Relaxed surfaces of NaLiInGe (P-3m1)

Miller indices refer to the conventional cell with roughly a = 4.6 Å, c = 9.4 Å. A slab's termination, or an adsorbate's site, needn't be the most stable one. Unless it was free, the lattice is the bulk crystal's, which may come from another functional.

A (0001) slab (4 Ge, 4 In, 4 Li and 4 Na atoms), relaxed in r2SCAN:
16
Lattice="4.6138 0 0 -2.3069 3.9957 0 0 0 31.7936" pbc="T T F"
Na 0 2.664 7.352
Ge 2.307 1.332 8.77
In 0 0 9.691
Li 0 2.664 10.782
Li 2.307 1.332 11.578
In 0 0 12.677
Ge 0 2.664 13.596
Na 2.307 1.332 14.963
Na 0 2.664 16.83
Ge 2.307 1.332 18.198
In 0 0 19.117
Li 0 2.664 20.216
Li 2.307 1.332 21.011
In 0 0 22.103
Ge 0 2.664 23.024
Na 2.307 1.332 24.442
